Relaxed structures: In0.8125Ga0.1875As0.375P0.625/InP on InP(001)

Each layer is strained to the substrate's lattice, and an alloy is one quasirandom cell.

A superlattice of the two layers (As11Ga4In44P37), relaxed in r2SCAN:
96
Lattice="8.3226 0 0 0 8.3226 0 0 0 35.2488" pbc="T T T"
In 8.256 4.171 0.734
In 4.228 8.305 0.714
In 8.255 8.316 0.719
In 4.226 4.183 0.767
As 2.083 0.028 2.179
As 2.063 4.135 2.229
P 6.26 4.257 2.317
P 6.24 8.232 2.273
Ga 6.258 6.265 3.637
In 6.227 2.064 3.681
In 2.053 6.265 3.706
In 2.088 2.058 3.801
As 4.27 6.242 5.074
P 4.197 2.081 5.196
As 8.206 6.339 5.168
As 8.275 1.978 5.307
In 4.195 0.004 6.64
In 4.205 4.156 6.644
In 8.281 4.202 6.69
Ga 8.27 8.276 6.697
P 1.985 8.319 7.974
P 2.095 4.153 8.066
P 6.32 8.231 8.087
P 6.228 4.252 8.178
In 2.055 2.052 9.518
In 6.261 2.058 9.499
In 2.11 6.262 9.471
Ga 6.219 6.262 9.451
P 4.282 6.27 10.828
P 4.182 2.059 10.947
As 8.214 6.244 10.881
P 8.296 2.075 10.999
In 4.25 4.203 12.337
In 8.243 4.155 12.447
In 4.25 8.285 12.386
In 8.242 0.003 12.456
As 2.116 4.166 13.843
As 2.106 8.318 13.864
P 6.211 4.248 13.977
P 6.221 8.237 13.999
Ga 6.231 6.238 15.32
In 2.145 2.086 15.412
In 6.189 2.087 15.382
In 2.086 6.236 15.404
As 4.28 6.239 16.821
As 8.201 6.238 16.804
P 4.176 2.083 16.921
As 8.319 2.083 16.883
In 4.192 0.014 18.386
In 4.191 4.148 18.392
In 8.296 4.18 18.415
In 8.297 8.302 18.409
P 2.088 4.178 19.838
P 2.088 8.308 19.834
P 6.238 0.005 19.894
P 6.237 4.157 19.899
In 2.081 2.081 21.298
In 2.091 6.243 21.328
In 6.235 6.243 21.35
In 6.244 2.08 21.359
P 0.017 2.081 22.795
P 4.147 2.081 22.795
P 0.007 6.243 22.794
P 4.157 6.243 22.81
In 0.005 0 24.26
In 4.158 0.004 24.267
In 0.005 4.163 24.261
In 4.158 4.158 24.268
P 2.08 0 25.729
P 6.245 0.001 25.726
P 2.08 4.162 25.731
P 6.245 4.161 25.728
In 2.08 2.08 27.19
In 6.244 2.08 27.195
In 2.08 6.244 27.192
In 6.244 6.244 27.197
P 0.005 2.079 28.657
P 4.158 2.08 28.654
P 0.006 6.245 28.663
P 4.156 6.244 28.658
In 0.011 0.004 30.129
In 4.15 0.003 30.124
In 0.012 4.158 30.12
In 4.15 4.16 30.118
P 2.083 0.011 31.615
P 6.239 0.001 31.571
P 2.082 4.151 31.605
P 6.241 4.162 31.559
In 6.236 2.087 33.02
In 6.243 6.237 33.021
In 2.086 2.086 33.104
In 2.08 6.238 33.063
P 4.202 2.096 34.542
P 8.282 2.087 34.522
P 4.179 6.229 34.503
P 8.304 6.239 34.503
